Relaxed structures from a DFT study of the aqueous cleavage of the Si-O bond of Si(OH)2F-OSi(OH)3 (a cluster model of SiO2) by water (helped by NH3); 3 further explicit waters

They can include metastable forms and fragments. Learned potentials proposed many of the starting structures.

The reactants' complex (1 F, 16 H, 1 N, 10 O and 2 Si atoms, singlet), relaxed in B3LYP-D4 in a continuum of water:
30
pbc="F F F"
O -0.243 -2.597 1.419
Si 1.113 -2.108 0.656
O 2.265 -3.249 0.867
O 0.832 -1.994 -0.951
O 1.617 -0.671 1.238
Si 1.372 0.951 1.146
O -0.137 1.329 0.852
O 2.477 1.588 0.114
F 1.863 1.515 2.583
O -0.741 1.458 -1.728
N -1.897 -1.093 -1.463
O -1.199 3.639 1.703
O -1.959 -0.508 1.315
O 1.649 0.262 -2.189
H -0.957 -1.911 1.489
H 2.508 -3.509 1.769
H 1.214 -1.231 -1.46
H -1.035 -1.666 -1.456
H 2.394 1.239 -0.802
H -1.026 2.339 -2.009
H -0.55 1.513 -0.743
H -2.614 -1.512 -2.062
H -1.642 -0.137 -1.788
H -2.232 -1.004 -0.484
H -0.79 2.777 1.414
H -1.222 3.588 2.669
H -2.571 -0.266 2.025
H -1.31 0.256 1.21
H 0.79 0.751 -2.256
H 2.032 0.248 -3.079

The products' complex (1 F, 16 H, 1 N, 10 O and 2 Si atoms, singlet), relaxed in B3LYP-D4 in a continuum of water:
30
pbc="F F F"
O -0.243 -2.517 0.487
Si 0.475 -1.671 -0.756
O -0.746 -0.808 -1.469
O 0.937 -2.748 -1.927
O 1.649 -0.783 -0.176
Si -0.143 2.08 1.139
O -0.568 2.724 -0.288
O 1.283 1.333 1.166
F 0.001 3.325 2.155
O -2.893 -0.106 0.056
N -0.482 -1.248 2.972
O -1.343 1.163 1.765
O 2.806 0.774 -1.995
O 0.271 1.5 -2.514
H -0.944 -3.15 0.272
H -0.464 0.006 -1.955
H 1.702 -3.308 -1.729
H -0.251 2.314 -1.137
H 1.417 0.453 0.637
H -2.179 -0.389 -0.57
H -3.486 0.456 -0.466
H -1.147 -1.685 3.618
H 0.428 -1.155 3.435
H -0.383 -1.829 2.108
H -0.828 -0.307 2.682
H -1.997 0.741 1.13
H 3.31 1.456 -1.525
H 2.456 0.163 -1.281
H 1.253 1.341 -2.443
H 0.107 1.875 -3.392

An intermediate (1 F, 16 H, 1 N, 10 O and 2 Si atoms, singlet), relaxed in B3LYP-D4 in a continuum of water:
30
pbc="F F F"
O -1.518 1.198 0.221
Si -0.012 1.462 0.657
O 0.691 2.739 -0.127
O 0.162 1.763 2.287
O 0.967 0.174 0.411
Si 1.095 -1.38 -0.096
O 2.304 -2.286 0.59
O -0.085 -2.025 -1.074
F 2.076 -0.945 -1.457
O 0.011 -1.991 1.338
N -1.658 0.747 -2.392
O 0.598 -0.678 3.574
O -2.431 -1.119 0.998
O 1.155 1.406 -2.593
H -2.15 -0.184 0.72
H 0.933 2.517 -1.051
H -0.495 2.335 2.71
H 3.148 -2.236 0.118
H 0.099 -1.938 -2.021
H -1.691 0.933 -1.327
H 0.283 -1.592 2.218
H -1.877 -0.235 -2.588
H -0.692 0.956 -2.71
H -2.323 1.345 -2.891
H 1.524 -0.744 3.856
H 0.497 0.24 3.229
H -2.896 -1.011 1.841
H -0.966 -1.743 1.23
H 1.636 1.697 -3.382
H 1.611 0.594 -2.288

An intermediate (1 F, 16 H, 1 N, 10 O and 2 Si atoms, singlet), relaxed in B3LYP-D4 in a continuum of water:
30
pbc="F F F"
O 0.266 -1.64 2.087
Si 0.01 -0.061 1.684
O -1.588 0.29 1.795
O 0.779 0.98 2.686
O 0.542 0.088 0.171
Si 1.825 0.853 -0.733
O 0.68 1.833 -1.493
O 2.222 -0.635 -1.41
F 3.084 1.618 -1.666
O 1.668 -2.989 -0.023
N -1.954 1.838 -0.702
O -1.206 -1.364 -1.443
O -3.096 -1.546 0.542
O 2.568 1.372 0.689
H -0.039 -1.977 2.942
H -2.221 -0.393 1.436
H 1.591 1.321 2.247
H 1.042 2.45 -2.146
H 2.968 -0.602 -2.026
H 1.881 -2.179 -0.539
H 1.178 -2.645 0.749
H -2.363 2.778 -0.69
H -0.957 1.876 -1.043
H -0.524 -0.858 -0.944
H -2.506 1.239 -1.325
H -0.788 -2.218 -1.631
H -2.514 -1.553 -0.259
H -3.949 -1.201 0.237
H 3.373 1.891 0.555
H -1.969 1.434 0.252
